Relaxed point defects in Ba3SrO4 (Pm-3m)

Each is one defect in a periodic cell, named by the atoms that it adds and removes. Nearby atoms may have rearranged, and its site needn't be the most stable one. Unless it was free, the lattice is the bulk crystal's, which may come from another functional.

La in place of one Ba atom (Ba17LaO24Sr6, charge +1), loosely relaxed in r2SCAN:
48
Lattice="-5.4619 -5.4619 5.4619 -5.4619 5.4619 5.4619 -5.4619 0 -10.9238" pbc="T T T"
O -5.453 0.171 -8.118
Sr -5.491 0.078 -5.566
Ba -8.269 -2.717 -5.489
Ba -8.265 2.739 -5.505
O -7.925 -0.011 -5.43
O -10.938 2.616 -5.442
O -10.946 -2.797 -5.189
O -13.382 -2.719 -2.758
O -8.525 -2.717 -2.771
Ba -8.187 0.008 -2.762
Ba -2.696 0.017 -2.778
O -8.27 2.747 -2.787
Ba -10.968 2.768 -2.763
La -10.948 -2.719 -2.741
O -10.925 -0.213 -2.647
O -5.417 -0.002 -2.632
O -10.915 -2.792 -0.199
Ba -8.194 -2.716 -0.071
Sr -10.969 0.009 -0.09
Sr -5.469 0.055 -0.141
Ba -8.193 2.734 -0.059
O -5.457 -2.821 0.002
O -13.423 -0.004 0.025
O -7.966 -0.01 -0.009
O -2.66 0.003 0.047
Sr -0.125 0.06 0.043
O -10.914 2.608 -0.033
O -5.435 2.656 -0.001
Ba -10.943 -2.719 2.634
Ba -10.923 2.746 2.639
O -8.239 -2.717 2.679
Ba -5.485 -2.725 2.668
O -2.74 -2.719 2.715
Ba -13.637 0.025 2.696
Ba -8.167 0.014 2.674
O -8.23 2.747 2.689
Ba -5.519 2.742 2.694
O -10.885 -0.001 2.844
Ba -2.792 0.026 2.75
O -5.454 -0.012 3.017
Sr -10.927 0.03 5.328
Ba -8.222 -2.714 5.418
Ba -8.231 2.748 5.426
O -13.45 -0.006 5.457
O -8.143 0.001 5.497
Sr -5.605 0.023 5.496
Ba -8.253 0.002 8.201
O -10.91 -0.013 8.497

One O vacancy (Ba18O23Sr6, charge +2), relaxed in r2SCAN:
47
Lattice="-5.4619 -5.4619 5.4619 -5.4619 5.4619 5.4619 -5.4619 0 -10.9238" pbc="T T T"
O -5.414 0.031 -8.24
O -8.179 -2.729 -8.09
Ba -8.186 -2.729 -5.572
Sr -5.461 0.004 -5.461
Ba -8.206 2.732 -5.504
Sr -10.889 -5.441 -5.437
O -10.895 -2.742 -5.44
Sr -10.9 -0.015 -5.448
O -8.18 -0.029 -5.421
O -10.877 -0.032 -2.76
O -13.566 -2.728 -2.746
Ba -11.042 -2.73 -2.732
O -5.517 -0.034 -2.737
Ba -2.7 0.001 -2.709
Ba -8.196 0.172 -2.735
Ba -10.952 2.732 -2.731
O -8.188 2.735 -2.736
O -8.192 -5.435 -0.059
O -8.197 -0.032 -0.058
O -10.903 -2.742 -0.033
O -5.491 -2.749 -0.034
O -13.657 0.027 0.039
Sr -10.92 0.004 -0.008
Sr -5.474 -0.008 -0.04
O -2.757 -0.002 -0.009
O -10.945 2.719 0.023
Ba -8.179 2.731 0.032
O -5.465 2.701 -0.009
Ba -8.201 -2.731 0.103
O -8.195 -2.728 2.62
Ba -10.884 -2.729 2.728
Ba -5.455 -2.73 2.725
Ba -13.656 -0.165 2.725
O -10.978 0.031 2.733
O -5.466 0.002 2.74
Ba -2.764 0.006 2.698
Ba -10.793 2.731 2.726
O -8.269 2.734 2.738
Ba -5.455 2.731 2.724
Ba -8.163 0.007 2.753
Ba -8.204 -2.731 5.429
Sr -10.94 0.03 5.428
O -8.198 -0.001 5.455
Ba -8.174 2.732 5.484
O -5.459 2.721 5.458
O -10.926 -0.006 8.177
Ba -8.224 0 8.159

One O vacancy (Ba18O23Sr6, charge +1, atomic moments summing to 0.3 μB), relaxed in r2SCAN:
47
Lattice="-5.4619 -5.4619 5.4619 -5.4619 5.4619 5.4619 -5.4619 0 -10.9238" pbc="T T T"
O -5.443 0.014 -8.27
O -8.177 -2.727 -8.147
O -10.911 -2.755 -5.453
Ba -8.186 -2.726 -5.537
O -8.181 -0.012 -5.45
Sr -5.466 0.004 -5.451
Ba -8.196 2.735 -5.488
Sr -10.89 -5.446 -5.443
Sr -10.902 -0.008 -5.449
O -10.904 -0.013 -2.783
O -13.616 -2.728 -2.735
Ba -11.008 -2.727 -2.719
O -5.488 -0.012 -2.743
Ba -2.704 0 -2.718
Ba -8.196 0.103 -2.735
Ba -10.94 2.735 -2.726
O -8.188 2.735 -2.733
O -8.206 -5.448 -0.029
O -10.912 -2.757 -0.012
O -5.471 -2.766 -0.02
O -13.659 0.013 0.011
Sr -10.922 0.004 0.001
O -8.213 -0.011 -0.031
Sr -5.466 -0.003 -0.036
O -2.784 0 -0.01
O -10.93 2.704 0.007
Ba -8.18 2.738 0.022
O -5.463 2.681 -0.006
Ba -8.193 -2.724 0.071
Ba -10.896 -2.722 2.732
O -8.195 -2.728 2.682
Ba -5.453 -2.725 2.724
Ba -13.656 -0.096 2.73
O -10.95 0.016 2.729
Ba -8.169 0.007 2.74
O -5.464 0.002 2.746
Ba -2.751 0.007 2.707
Ba -10.825 2.736 2.723
O -8.215 2.735 2.73
Ba -5.452 2.736 2.724
Ba -8.193 -2.726 5.443
Sr -10.933 0.024 5.432
O -8.226 0.001 5.452
Ba -8.168 2.737 5.472
O -5.456 2.708 5.457
O -10.925 -0.001 8.174
Ba -8.211 0 8.168

One Ba vacancy (Ba17O24Sr6, charge -2), loosely relaxed in r2SCAN:
47
Lattice="-5.4619 -5.4619 5.4619 -5.4619 5.4619 5.4619 -5.4619 0 -10.9238" pbc="T T T"
O -5.426 -0.097 -8.25
Ba -8.184 0.089 -8.199
Sr -5.476 0.104 -5.722
O -7.994 0.008 -5.49
Ba -8.192 2.71 -5.528
Ba -8.21 -2.698 -5.442
O -10.888 2.42 -5.437
Sr -10.928 -5.15 -5.241
Sr -10.985 -0.12 -5.248
O -7.975 -2.736 -2.757
Ba -8.232 -0.083 -2.805
Ba -10.958 2.732 -2.765
Ba -13.647 -0.075 -2.721
Ba -2.745 0.024 -2.7
O -10.904 0.101 -2.693
O -8.205 2.725 -2.738
Ba -5.506 2.716 -2.705
O -5.459 0.017 -2.461
Sr -10.936 -0.266 -0.253
Ba -8.282 -2.759 -0.131
O -5.463 -2.711 -0.032
O -13.459 0.01 -0.009
O -8.236 -0.011 -0.006
Sr -5.636 -0.012 0.015
O -2.394 0.002 0.008
Ba -8.254 2.737 -0.04
O -5.482 2.735 0.037
O -10.916 3.018 -0.045
O -10.926 -2.714 0.147
O -5.446 -0.008 2.512
O -8.23 -2.737 2.717
Ba -5.504 -2.714 2.694
O -2.783 -2.724 2.721
Ba -13.656 0.066 2.679
Ba -10.876 2.746 2.66
O -8.227 2.723 2.724
O -3.01 2.74 2.731
Ba -8.227 -0.032 2.754
Ba -5.582 2.728 2.815
O -10.911 -0.006 2.964
O -5.438 -2.714 5.302
O -13.605 0.012 5.474
Sr -11.03 -0.007 5.482
O -7.988 -0.02 5.475
Ba -8.217 2.737 5.489
Ba -8.225 -2.73 5.558
O -10.9 0.017 8.03

One Sr vacancy (Ba18O24Sr5, charge -2), relaxed in r2SCAN:
47
Lattice="-5.4619 -5.4619 5.4619 -5.4619 5.4619 5.4619 -5.4619 0 -10.9238" pbc="T T T"
O -5.462 0 -7.806
Ba -8.243 -2.805 -5.474
O -8.124 -0.001 -5.46
Ba -8.243 2.802 -5.472
Sr -5.492 0.003 -5.411
Ba -10.934 -2.802 -2.781
Ba -10.935 2.8 -2.783
O -8.196 -2.731 -2.742
Ba -5.463 -2.732 -2.73
Ba -13.678 0.005 -2.702
O -10.92 0 -2.674
Ba -8.218 0.004 -2.749
O -5.466 0 -2.74
Ba -2.674 0.003 -2.673
O -8.195 2.737 -2.741
Ba -5.462 2.731 -2.73
Ba -8.191 -2.767 -0.001
O -10.913 -2.729 0.007
O -5.465 -2.732 -0.009
O -13.266 0 -0.005
Sr -10.873 0.004 -0.034
O -8.191 0 -0.002
Sr -5.515 0.005 0.027
O -3.12 0.001 -0.002
O -10.914 2.741 0.006
O -5.466 2.738 -0.009
Ba -8.191 2.768 -0.001
O -8.184 -2.732 2.732
O -2.73 -2.727 2.727
Ba -13.71 0.003 2.672
O -10.908 0 2.723
O -5.461 -0.003 2.661
Ba -2.704 0.004 2.703
O -8.184 2.737 2.732
Ba -5.451 -2.804 2.781
Ba -8.165 0.004 2.751
Ba -5.452 2.802 2.782
Sr -10.893 0.005 5.404
Ba -8.14 -2.804 5.469
O -5.46 -2.416 5.461
O -13.652 0 5.456
O -8.256 -0.001 5.456
Sr -5.464 0.007 5.457
O -5.459 2.428 5.46
Ba -8.139 2.803 5.469
O -10.919 -0.001 7.8
O -8.191 -2.727 8.188

One interstitial O atom (Ba18O25Sr6, charge -2), loosely relaxed in r2SCAN:
49
Lattice="-5.4619 -5.4619 5.4619 -5.4619 5.4619 5.4619 -5.4619 0 -10.9238" pbc="T T T"
Ba -8.177 -0.021 -8.136
O -5.61 -0.182 -7.596
Ba -8.287 -2.848 -5.458
Ba -8.137 2.769 -5.48
O -8.204 0.018 -5.379
Sr -5.539 0.025 -5.313
Sr -10.785 0.174 -5.346
O -9.933 -4.413 -4.484
Ba -10.921 -2.838 -2.849
O -10.83 0.026 -2.762
Ba -2.788 0.006 -2.765
Ba -13.588 -0.023 -2.712
Ba -8.155 -0.001 -2.706
O -8.209 2.744 -2.732
Ba -10.939 2.765 -2.666
O -8.108 -2.646 -2.65
O -5.425 0.013 -2.595
O -13.038 -0.181 -0.15
O -10.866 -2.892 0.05
Ba -8.2 -2.759 -0.016
O -5.465 -2.652 0.005
Sr -10.756 0.021 -0.019
Sr -5.455 -0.046 -0.003
O -2.747 0.015 0.019
Ba -8.196 2.784 -0.028
O -5.473 2.862 -0.013
O -8.044 0.019 0.052
O -10.87 2.576 0.06
O -5.411 0.062 2.529
Ba -13.788 0.021 2.602
Ba -10.958 -2.659 2.731
O -8.218 -2.742 2.734
Ba -10.943 2.681 2.718
O -8.164 2.744 2.744
Ba -5.457 2.693 2.654
O -2.757 2.701 2.719
Ba -5.464 -2.703 2.76
O -10.828 0.013 2.817
Ba -8.11 -0.021 2.778
Sr -5.742 5.208 5.18
O -5.682 -2.071 5.26
Ba -8.174 -2.692 5.457
O -13.57 0.013 5.516
Sr -10.952 -0.002 5.454
O -8.416 0.067 5.493
Ba -8.27 2.688 5.463
O -5.475 2.763 5.463
O -10.917 0.014 8.178
O -8.208 2.699 8.168

One interstitial O atom (Ba18O25Sr6, charge -1, atomic moments summing to 0.9 μB), loosely relaxed in r2SCAN:
49
Lattice="-5.4619 -5.4619 5.4619 -5.4619 5.4619 5.4619 -5.4619 0 -10.9238" pbc="T T T"
Ba -8.172 -0.019 -8.17
O -5.522 -0.166 -7.728
Ba -8.202 -2.723 -5.515
Ba -8.166 2.731 -5.496
O -8.011 0.027 -5.399
Sr -5.51 0.012 -5.39
O -10.9 2.708 -5.429
O -10.144 -4.095 -4.722
Ba -10.964 -2.732 -2.758
Ba -8.207 -0.001 -2.755
Ba -2.812 0.009 -2.824
O -8.108 -2.664 -2.672
Ba -13.64 -0.021 -2.658
Ba -10.957 2.714 -2.708
O -8.203 2.773 -2.746
O -10.866 0.018 -2.548
O -5.444 0.002 -2.538
Sr -10.82 0.006 -0.058
Sr -5.47 -0.035 -0.065
Ba -8.214 2.772 -0.084
Ba -8.196 -2.762 -0.043
O -13.145 -0.16 -0.008
O -2.754 -0.023 0.013
O -5.416 2.81 -0.018
O -10.847 -2.882 0.05
O -5.461 -2.654 0.069
O -7.996 0.015 0.055
O -10.858 2.601 0.071
Ba -13.854 0.081 2.543
Ba -5.483 2.676 2.599
Ba -10.985 -2.669 2.691
Ba -8.169 -0.005 2.707
Ba -10.948 2.682 2.699
O -2.762 2.716 2.704
O -8.171 -2.723 2.758
Ba -5.464 -2.741 2.761
O -8.151 2.763 2.756
O -10.838 0.012 2.935
O -5.432 0.028 2.902
Sr -5.788 5.121 5.203
Ba -8.174 -2.729 5.438
O -5.496 -2.167 5.445
Sr -10.972 -0.033 5.411
Sr -5.53 0.168 5.415
Ba -8.313 2.657 5.43
O -13.462 -0.001 5.48
O -8.103 0.018 5.538
O -8.209 2.71 8.145
O -10.941 -0.031 8.262

One interstitial Ba atom (Ba19O24Sr6, charge +2), relaxed in r2SCAN:
49
Lattice="-5.4619 -5.4619 5.4619 -5.4619 5.4619 5.4619 -5.4619 0 -10.9238" pbc="T T T"
Ba -8.061 -0.048 -8.21
O -8.162 -2.742 -8.028
O -5.398 0.087 -8.022
O -8.247 0.105 -5.53
Sr -5.439 0.102 -5.488
O -10.836 -2.474 -5.362
Ba -8.116 2.767 -5.355
Ba -7.947 -2.505 -5.346
Sr -10.762 0.054 -5.339
Ba -10.351 -4.929 -4.972
Ba -3.083 0.386 -2.99
O -10.934 0.112 -2.883
O -5.559 -0.004 -2.829
O -13.516 -2.749 -2.667
O -8.193 -2.721 -2.715
Ba -8.146 0.118 -2.669
Ba -10.823 2.774 -2.654
O -8.168 2.819 -2.665
Ba -13.602 -0.039 -2.605
Ba -10.843 -2.505 -2.478
O -2.89 0.029 -0.054
O -5.466 -2.772 0.044
Ba -8.114 -2.564 0.039
Sr -5.383 -0.064 -0.026
O -13.388 0.059 0.04
O -8.287 0.054 -0.02
O -5.415 2.704 0.014
O -10.836 -2.866 0.141
Sr -10.842 0.189 0.127
O -10.802 2.758 0.054
Ba -8.115 2.759 0.143
O -5.435 -0.089 2.453
O -10.84 0.083 2.594
Ba -5.122 2.392 2.563
Ba -10.933 -2.564 2.813
O -8.13 -2.579 2.804
Ba -8.148 0.071 2.79
Ba -10.792 2.777 2.843
Ba -5.438 -2.685 2.864
Ba -13.455 0.091 2.934
O -8.036 2.905 2.915
Sr -6.719 4.291 4.22
O -5.481 2.69 5.436
Ba -8.074 -2.68 5.508
O -8.441 -0.083 5.481
O -13.617 0.015 5.483
Sr -10.947 -0.082 5.652
Ba -8.385 2.395 5.812
O -10.918 0.028 8.115

One interstitial Sr atom (Ba18O24Sr7, charge +2), relaxed in r2SCAN:
49
Lattice="-5.4619 -5.4619 5.4619 -5.4619 5.4619 5.4619 -5.4619 0 -10.9238" pbc="T T T"
O -8.134 -2.67 -8.216
O -5.487 0.029 -8.033
Ba -7.89 -2.391 -5.669
Sr -10.873 0.016 -5.486
O -8.281 0.114 -5.488
Sr -5.444 0.18 -5.547
O -10.881 -2.801 -5.449
O -3.02 0.045 -5.402
Ba -8.258 2.782 -5.394
Sr -9.646 -4.313 -4.154
O -10.973 0.131 -3.031
O -8.297 -2.91 -2.854
Ba -2.836 -0.051 -2.874
Ba -10.838 2.755 -2.755
O -13.617 -2.665 -2.72
Ba -5.446 -2.717 -2.726
Ba -8.203 -0.004 -2.71
Ba -13.685 0.095 -2.661
Ba -5.332 2.618 -2.688
O -8.15 2.651 -2.715
O -5.547 -0.036 -2.56
Ba -11.084 -2.312 -2.403
O -2.864 -0.026 -0.065
Ba -8.152 -2.712 -0.013
O -5.48 -2.696 -0.004
Sr -5.358 -0.132 -0.024
O -13.486 0.029 0.037
O -8.438 -0.043 -0.009
O -10.853 2.687 0.016
O -5.487 2.933 -0.035
O -10.957 -2.709 0.11
Ba -8.17 2.586 0.074
Sr -10.933 0.089 0.248
O -5.441 -0.028 2.631
Ba -5.405 2.627 2.618
O -8.106 -2.775 2.736
Ba -5.421 -2.719 2.738
Ba -8.146 -0.058 2.736
Ba -2.704 0.09 2.655
O -10.809 0.032 2.808
O -8.137 2.725 2.778
Ba -13.266 -0.298 3.165
Sr -5.966 5.142 4.96
O -5.512 2.813 5.38
Ba -8.118 -2.712 5.469
Sr -10.728 -0.041 5.538
O -8.259 -0.044 5.482
Ba -8.232 2.603 5.458
O -10.974 -0.036 8.098

O in place of one Ba atom (Ba17O25Sr6, charge -2), loosely relaxed in r2SCAN:
48
Lattice="-5.4619 -5.4619 5.4619 -5.4619 5.4619 5.4619 -5.4619 0 -10.9238" pbc="T T T"
O -5.483 -0.341 -8.494
Ba -8.087 0.125 -8.219
O -8.183 -2.743 -8.131
O -8.182 0.035 -5.487
O -3.007 0.034 -5.477
Sr -10.775 0.104 -5.443
Ba -8.081 2.718 -5.433
Ba -8.371 -2.745 -5.34
Sr -5.524 -0.002 -5.251
O -10.974 -4.397 -3.549
O -10.909 0.188 -2.969
O -5.506 0.03 -2.768
Ba -2.716 0.031 -2.762
Ba -13.484 -0.115 -2.732
Ba -8.322 -0.111 -2.668
O -7.912 -2.719 -2.642
Ba -10.941 2.667 -2.618
O -8.169 2.732 -2.645
Ba -5.44 2.738 -2.586
O -13.698 -0.02 -0.05
O -2.851 -0.002 -0.076
Ba -8.275 -2.736 -0.048
O -5.482 -2.573 -0.043
Sr -5.347 -0.05 -0.035
O -8.476 0.035 0.022
Ba -8.233 2.751 0.005
O -10.987 2.932 0.034
O -5.538 2.919 0.045
Sr -10.966 -0.137 0.137
O -10.924 -2.617 0.272
O -5.441 0.043 2.426
Ba -5.379 -2.709 2.644
Ba -8.134 -0.081 2.739
O -10.991 0.001 2.659
Ba -13.79 0.13 2.744
Ba -5.49 2.7 2.692
O -8.148 -2.762 2.847
Ba -10.841 2.702 2.752
O -8.165 2.71 2.831
O -2.975 2.752 2.847
O -5.426 -2.249 5.122
Sr -5.337 5.279 5.312
O -8.368 0.009 5.439
O -5.468 2.782 5.443
Sr -10.822 -0.066 5.499
Ba -8.134 2.719 5.513
Ba -7.841 -2.767 5.643
O -10.935 0.024 8.087

O in place of one Ba atom (Ba17O25Sr6, charge -4), loosely relaxed in r2SCAN:
48
Lattice="-5.4619 -5.4619 5.4619 -5.4619 5.4619 5.4619 -5.4619 0 -10.9238" pbc="T T T"
Ba -7.627 0.157 -8.289
O -5.397 -0.594 -7.172
Ba -7.989 2.759 -5.517
Ba -8.409 -2.739 -5.428
O -8.206 0.085 -5.378
Sr -5.682 0.086 -5.061
O -11.089 -4.462 -4.186
Ba -13.392 -0.118 -2.883
O -13.627 2.685 -2.753
O -8.192 2.729 -2.788
O -8.033 -2.664 -2.711
Ba -2.758 0.099 -2.703
Ba -10.958 2.633 -2.718
Ba -8.421 -0.091 -2.648
O -5.476 0.002 -2.553
O -10.926 0.1 -2.301
Ba -8.348 -2.746 -0.078
O -13.657 -0.055 -0.079
O -2.992 -0.049 -0.052
Ba -8.423 2.881 -0.115
O -5.514 -2.802 -0.049
Sr -5.491 0.095 -0.028
O -5.686 2.669 -0.005
Sr -11.033 0.007 0.122
O -8.209 -0.008 0.064
O -11.044 2.413 0.193
O -10.912 -2.896 0.328
Ba -5.472 2.767 2.476
Ba -5.353 -2.624 2.552
O -5.465 0.141 2.584
Ba -14.301 0.294 2.643
O -8.163 2.787 2.73
O -8.119 -2.717 2.787
O -10.862 0.008 2.832
Ba -8.177 -0.031 2.756
Ba -10.938 2.691 2.777
O -2.937 2.76 2.797
Ba -10.97 -2.622 2.914
O -5.351 -2.005 4.993
Sr -5.211 0.259 5.037
Sr -10.972 0.071 5.416
O -8.283 0.053 5.443
Ba -8.189 2.77 5.418
O -5.483 2.753 5.456
Ba -7.59 -2.861 5.634
O -13.502 0.05 5.565
O -10.912 0.088 8.047
Sr -10.634 -0.322 10.454

O in place of one Ba atom (Ba17O25Sr6, charge -3, atomic moments summing to 0.9 μB), relaxed in r2SCAN:
48
Lattice="-5.4619 -5.4619 5.4619 -5.4619 5.4619 5.4619 -5.4619 0 -10.9238" pbc="T T T"
Ba -7.833 0.19 -8.305
O -5.462 -0.371 -7.504
Ba -7.983 2.729 -5.523
Ba -8.443 -2.754 -5.382
O -8.24 0.032 -5.438
Sr -5.647 -0.025 -5.212
O -10.989 -4.265 -3.999
Ba -13.424 -0.095 -2.841
O -8.205 2.766 -2.753
O -7.984 -2.665 -2.712
Ba -5.447 -2.728 -2.681
Ba -8.389 -0.08 -2.69
Ba -2.765 0.091 -2.75
Ba -10.965 2.673 -2.711
O -5.481 0.004 -2.6
O -10.916 0.146 -2.299
Ba -8.369 -2.729 -0.097
O -13.663 -0.053 -0.055
O -2.915 -0.05 -0.069
Ba -8.306 2.783 -0.079
O -5.485 -2.848 -0.04
O -8.156 -0.004 0.049
Sr -5.463 0.076 -0.036
O -5.545 2.623 0.008
Sr -11.047 0.11 0.113
O -10.979 2.596 0.119
O -10.906 -2.986 0.311
Ba -5.389 -2.66 2.569
Ba -5.494 2.766 2.55
Ba -8.188 -0.042 2.729
O -5.433 0.099 2.652
Ba -14.034 0.205 2.71
O -8.176 2.76 2.746
O -8.15 -2.717 2.8
O -10.906 0.019 2.773
O -2.973 2.791 2.804
Ba -10.966 -2.657 2.859
O -5.433 -2.159 5.069
Sr -5.27 0.174 5.114
Sr -5.237 5.182 5.112
O -8.31 0.007 5.434
Sr -10.942 0.061 5.414
Ba -8.182 2.746 5.441
O -13.498 -0.003 5.501
O -5.486 2.753 5.47
Ba -7.801 -2.789 5.591
O -10.919 0.065 8.17
O -8.193 2.72 8.189

O in place of one Sr atom (Ba18O25Sr5, charge -4), relaxed in r2SCAN:
48
Lattice="-5.4619 -5.4619 5.4619 -5.4619 5.4619 5.4619 -5.4619 0 -10.9238" pbc="T T T"
O -8.166 -2.683 -8.153
O -5.442 0 -7.792
Ba -8.222 -2.796 -5.484
O -7.965 -0.075 -5.455
Ba -8.185 2.781 -5.477
O -10.884 -2.508 -5.42
Sr -5.478 -0.026 -5.405
O -10.633 2.134 -5.271
Ba -10.934 -2.827 -2.782
Ba -8.305 0.031 -2.811
Ba -10.934 2.828 -2.828
O -13.606 -2.685 -2.699
O -8.199 -2.728 -2.718
Ba -5.469 -2.692 -2.719
O -5.54 -0.011 -2.702
Ba -5.447 2.681 -2.715
O -8.16 2.753 -2.716
O -10.933 -0.062 -2.563
Ba -2.595 -0.005 -2.479
O -5.509 2.909 -0.069
O -10.881 -2.794 0.039
Ba -8.214 -2.798 0.026
O -5.517 -2.604 -0.034
O -13.255 0.007 -0.019
Sr -10.856 0.024 -0.028
O -8.252 0.012 -0.034
O -10.896 2.746 0.016
Ba -8.182 2.806 0.024
Sr -5.671 -0.047 0.061
O -3.422 0.226 0.185
Ba -13.73 -0.003 2.621
O -8.175 -2.715 2.748
O -10.931 -0.001 2.652
Ba -2.782 0.033 2.695
O -8.276 2.672 2.658
Ba -5.466 -2.87 2.805
O -5.523 -0.076 2.779
Ba -8.191 0.027 2.752
Ba -5.472 2.986 2.967
O -6.5 4.505 4.582
Sr -10.939 -0.005 5.302
Sr -5.572 -0.105 5.357
O -13.555 0.018 5.366
O -8.114 0.017 5.397
Ba -8.233 -2.781 5.519
Ba -8.108 2.912 5.492
O -10.718 0.12 7.575
Ba -8.195 0.035 8.182

O in place of one Sr atom (Ba18O25Sr5, charge -3, atomic moments summing to 0.9 μB), loosely relaxed in r2SCAN:
48
Lattice="-5.4619 -5.4619 5.4619 -5.4619 5.4619 5.4619 -5.4619 0 -10.9238" pbc="T T T"
O -5.39 0.034 -7.779
Ba -8.222 -2.791 -5.511
O -8.022 -0.053 -5.492
Ba -8.163 2.746 -5.505
O -10.902 -2.442 -5.43
Sr -5.492 -0.04 -5.408
O -10.719 2.27 -5.418
Ba -10.941 2.871 -2.917
Ba -10.912 -2.804 -2.8
Ba -8.269 0.013 -2.801
O -5.475 0.006 -2.779
O -8.206 -2.731 -2.727
Ba -5.491 -2.695 -2.713
Ba -13.613 0.001 -2.736
O -8.196 2.737 -2.728
Ba -5.457 2.696 -2.711
O -10.897 -0.003 -2.607
Ba -2.606 -0.024 -2.495
O -10.891 -2.757 0.037
Ba -8.231 -2.808 0.016
O -5.519 -2.629 0.002
O -13.223 -0.017 -0.039
Sr -10.831 0.029 -0.047
O -8.205 0.012 -0.041
O -3.368 0.129 -0.009
O -10.914 2.744 0.025
Ba -8.23 2.802 0.002
O -5.507 2.827 -0.004
Sr -5.646 0.003 0.075
Ba -13.705 -0.01 2.611
Ba -2.632 -0.012 2.551
O -8.2 -2.746 2.741
O -2.755 -2.73 2.739
O -10.892 0.012 2.71
Ba -8.189 0.003 2.742
O -5.471 -0.012 2.695
O -8.234 2.705 2.705
O -2.758 2.729 2.738
Ba -5.468 -2.853 2.822
Ba -5.5 2.958 2.981
O -6.651 4.737 5.237
Sr -5.472 -0.044 5.311
Sr -10.973 -0.058 5.367
O -13.518 -0.001 5.399
O -8.105 -0.012 5.389
Ba -8.201 -2.766 5.505
Ba -8.255 2.753 5.482
O -10.794 0.054 7.706

Ba in place of one O atom (Ba19O23Sr6, charge +2), loosely relaxed in r2SCAN:
48
Lattice="-5.4619 -5.4619 5.4619 -5.4619 5.4619 5.4619 -5.4619 0 -10.9238" pbc="T T T"
O -5.523 -0.024 -8.438
Ba -8.317 -2.73 -5.887
Sr -10.759 -0.046 -5.48
O -8.256 0.026 -5.524
Ba -8.172 2.753 -5.475
O -10.877 -2.739 -5.42
O -3.125 -0.067 -5.372
O -10.843 2.732 -5.339
Sr -5.623 -0.13 -5.199
Ba -7.523 -2.605 -2.872
O -10.954 -0.016 -2.924
O -13.421 -2.734 -2.784
Ba -11.027 -2.759 -2.655
O -5.76 -0.332 -2.687
Ba -2.622 0.023 -2.729
Ba -10.942 2.769 -2.695
Ba -8.395 0.368 -2.645
O -8.112 2.819 -2.647
O -5.692 -2.716 -0.182
Sr -5.531 -0.117 -0.172
O -13.728 0.009 -0.096
O -3.1 -0.035 -0.099
Sr -16.224 0.026 -0.042
O -5.485 2.814 -0.034
O -10.984 -2.685 0.08
O -8.533 0.115 0.092
Ba -8.085 2.761 0.058
Ba -8.359 -2.746 0.203
Sr -11.059 0.087 0.205
O -11.253 2.732 0.472
Ba -5.392 -2.758 2.516
Ba -2.747 0.027 2.623
O -8.106 -2.766 2.726
Ba -8.01 -0.086 2.727
O -7.704 2.718 2.745
Ba -5.231 2.715 2.655
Ba -10.897 -2.673 2.782
Ba -13.828 -0.18 2.796
O -11.116 0.109 2.768
O -5.457 -0.082 2.852
Ba -10.061 2.582 2.891
O -8.524 0.074 5.349
Ba -8.102 -2.745 5.387
Sr -10.951 0.035 5.361
Ba -7.916 2.744 5.469
O -8.086 2.714 8.042
Ba -8.179 -0.039 8.073
O -10.949 0.034 8.262

Ba in place of one O atom (Ba19O23Sr6, charge +4), relaxed in r2SCAN:
48
Lattice="-5.4619 -5.4619 5.4619 -5.4619 5.4619 5.4619 -5.4619 0 -10.9238" pbc="T T T"
O -5.413 -0.124 -7.937
Ba -7.99 -3.129 -6.025
Ba -8.274 2.725 -5.471
Sr -10.913 5.393 -5.467
Sr -5.516 -0.045 -5.368
O -10.518 -2.777 -5.092
O -8.052 -0.103 -5.143
Ba -9.008 -1.58 -3.48
Ba -10.88 2.723 -2.843
O -8.226 3.144 -2.82
O -10.721 -0.091 -2.678
O -5.36 -0.112 -2.671
Ba -11.551 -3.167 -2.643
Ba -2.731 0.043 -2.63
Ba -7.605 0.828 -2.254
Sr -10.803 -0.067 -0.156
O -5.597 2.38 -0.199
O -10.907 -2.853 -0.103
O -13.412 -0.118 0.039
O -8.15 -0.14 -0.021
O -10.924 2.573 -0.001
Ba -8.206 -2.797 0.081
O -5.492 -2.765 0.053
Sr -5.438 -0.122 0.109
Ba -8.257 2.98 0.083
O -2.487 0.021 0.16
O -8.208 -2.693 2.603
Ba -10.797 -2.437 2.607
O -3.043 2.629 2.603
Ba -5.526 -2.81 2.747
Ba -13.648 0.076 2.716
Ba -8.148 0.07 2.684
Ba -10.87 2.699 2.68
Ba -5.587 2.747 2.66
O -8.392 2.788 2.655
Ba -2.863 -0.18 2.78
O -5.45 -0.071 2.85
O -10.879 0.069 3
Sr -5.595 0.087 5.345
Ba -8.41 -2.798 5.366
O -8.054 -0.096 5.442
Sr -10.921 0.148 5.444
O -5.47 2.633 5.407
Ba -8.222 2.727 5.391
O -13.407 0.044 5.559
O -8.257 2.629 7.954
Ba -8.178 -0.162 8.05
O -10.803 -0.02 8.438
